Relaxed point defects in Ti5Si2C3 (R-3m)

Each is one defect in a periodic cell, named by the atoms that it adds and removes. Nearby atoms may have rearranged, and its site needn't be the most stable one. Unless it was free, the lattice is the bulk crystal's, which may come from another functional.

F in place of one C atom (C26FSi18Ti45), relaxed in r2SCAN:
90
Lattice="-3.0604 3.5338 15.2304 -7.6509 -4.4172 15.2304 -1.5302 -0.8834 30.4609" pbc="T T T"
Ti -3.061 -1.768 6.448
Ti -1.528 0.887 6.45
C -1.528 -0.882 7.615
Si -3.069 -1.772 10.804
Si -1.521 0.884 10.809
Ti -4.59 -2.65 12.843
Ti -3.066 -0.007 12.821
C -6.119 -3.533 13.949
C -4.589 -0.881 13.947
C -3.061 1.77 13.946
C -1.519 -0.877 13.963
Ti -7.648 -4.415 15.233
Ti -3.053 -1.762 15.232
Ti -4.589 0.884 15.232
Ti -1.618 0.937 15.168
C -4.587 -2.648 16.51
C -3.036 0.006 16.512
Ti -6.116 -3.531 17.624
Ti -4.586 -0.882 17.625
Ti -3.056 1.769 17.632
Ti -1.606 -0.927 17.709
Si -7.671 -4.429 19.658
Si -6.051 -1.803 19.662
Si -4.586 0.915 19.657
Ti -6.121 -3.534 21.69
Ti -7.643 -0.886 21.669
Ti -4.588 -0.88 21.689
Ti -1.534 -0.886 21.669
Ti -3.056 1.767 21.68
C -7.649 -2.648 22.847
C -6.118 0.001 22.846
C -3.056 0.001 22.847
C -4.587 -2.649 22.855
Ti -7.65 -4.417 24.012
Ti -6.118 -1.764 24.017
Ti -3.055 -1.764 24.017
Ti -4.587 0.887 24.014
Si -6.136 -3.543 26.04
Si -7.657 -0.869 26.033
Si -4.585 -0.878 26.042
Si -1.525 -0.881 26.039
Si -3.056 1.774 26.039
Ti -6.124 -1.754 28.049
Ti -7.65 -4.417 28.073
Ti -9.176 -1.754 28.053
Ti -3.058 -1.765 28.06
Ti -4.6 0.882 28.051
C -7.649 -2.659 29.193
C -4.587 -2.648 29.173
C -6.118 0 29.177
C -3.058 -0.002 29.176
Ti -6.029 -3.481 30.399
Ti -3.058 1.664 30.398
Ti -7.648 -0.887 30.463
Ti -4.589 -0.882 30.463
F -7.646 -4.414 31.73
C -9.171 -1.785 31.743
C -6.123 -1.785 31.743
C -4.573 0.901 31.743
C -3.057 -1.765 31.751
Ti -7.648 -2.552 32.941
Ti -4.589 -2.649 32.865
Ti -6.117 0.003 32.856
Ti -3.056 0.003 32.863
Si -9.138 -3.551 34.885
Si -6.161 -3.558 34.885
Si -4.562 -0.896 34.887
Si -7.646 -0.805 34.892
Si -6.178 1.733 34.891
Ti -7.649 -2.642 36.899
Ti -6.116 0 36.92
C -7.649 -4.416 38.068
C -9.177 -1.767 38.078
C -6.118 -1.765 38.077
C -4.588 0.886 38.078
Ti -9.175 -3.533 39.237
Ti -6.119 -3.533 39.232
Ti -7.647 -0.883 39.248
Ti -4.585 -0.882 39.245
Si -7.641 -2.663 41.263
Si -6.113 0.002 41.273
Ti -9.167 -3.536 43.283
Ti -7.642 -0.893 43.28
C -9.187 -1.761 44.424
Ti -7.653 -2.646 45.694
C -9.192 -3.516 46.974
C -7.668 -0.877 46.973
Ti -9.095 -1.814 48.171
Si -10.704 -2.604 50.115
Ti -10.708 -2.645 54.468
